Relaxed structures: In0.125Ga0.875As/In0.875Ga0.125As on InP(001)

Each layer is strained to the substrate's lattice, and an alloy is one quasirandom cell.

A superlattice of the two layers (As48Ga23In25), relaxed in r2SCAN:
96
Lattice="8.3226 0 0 0 8.3226 0 0 0 35.1855" pbc="T T T"
Ga 0.027 4.183 0.646
In 0.028 8.31 0.585
Ga 4.135 4.18 0.674
Ga 4.131 8.306 0.669
As 6.249 4.256 1.973
As 6.165 8.229 2.026
As 2.152 0.003 2.13
As 2.076 4.163 2.076
In 6.234 2.094 3.445
Ga 6.23 6.231 3.443
Ga 2.093 2.093 3.474
Ga 2.092 6.233 3.466
As 4.165 6.232 4.837
As 8.319 6.244 4.819
As 0.088 2.079 4.896
As 4.076 2.088 4.913
Ga 0.016 4.176 6.216
Ga 4.148 4.175 6.219
Ga 0.015 8.308 6.22
Ga 4.147 8.308 6.224
As 6.245 0.002 7.574
As 2.092 4.174 7.579
As 6.233 4.16 7.554
As 2.079 8.311 7.598
Ga 2.092 2.093 8.94
Ga 6.232 2.093 8.934
Ga 2.092 6.231 8.934
Ga 6.231 6.231 8.925
As 0.01 6.169 10.246
As 4.164 2.074 10.326
As 8.322 2.157 10.273
As 4.151 6.247 10.299
Ga 0.017 4.179 11.673
Ga 4.151 4.177 11.666
Ga 4.15 8.304 11.695
In 0.019 8.309 11.751
As 6.239 4.245 12.994
As 2.092 4.162 13.063
As 6.121 8.227 13.136
As 2.208 0.001 13.203
Ga 2.134 2.126 14.502
In 6.204 2.12 14.52
Ga 2.124 6.198 14.497
Ga 6.197 6.189 14.498
As 0.002 6.231 15.786
As 0.112 2.082 15.873
As 4.155 6.119 15.932
As 4.062 2.195 16.018
In 0.026 4.18 17.411
In 0.03 8.296 17.396
In 4.134 8.299 17.418
Ga 4.131 4.176 17.458
As 6.25 0.003 18.932
As 2.164 4.174 18.931
As 6.154 4.158 18.86
As 2.074 8.316 19.006
In 2.093 2.102 20.544
In 6.229 2.099 20.482
In 2.091 6.226 20.539
In 6.228 6.224 20.469
As 4.19 2.081 22.106
As 8.293 2.089 22.086
As 4.181 6.242 22.076
As 8.3 6.233 22.056
In 4.192 4.179 23.655
In 8.29 4.179 23.65
In 4.189 8.305 23.657
In 8.288 8.304 23.654
As 2.085 0.002 25.185
As 2.079 4.161 25.166
As 6.242 4.259 25.273
As 6.229 8.223 25.291
In 2.101 2.093 26.74
In 6.227 2.09 26.739
In 2.096 6.231 26.739
Ga 6.227 6.228 26.746
As 4.258 6.162 28.246
As 8.224 6.247 28.176
As 0 2.073 28.266
As 4.167 2.163 28.335
Ga 4.188 4.18 29.726
In 8.298 4.182 29.777
In 4.188 8.303 29.785
In 8.295 8.299 29.797
As 2.204 4.176 31.172
As 6.118 4.165 31.239
As 2.084 8.32 31.324
As 6.237 0.001 31.393
In 2.131 2.136 32.828
In 2.129 6.197 32.817
In 6.192 2.134 32.887
In 6.188 6.194 32.885
As 0.026 6.116 34.344
As 0.016 2.213 34.374
As 4.144 2.087 34.52
As 4.125 6.238 34.492
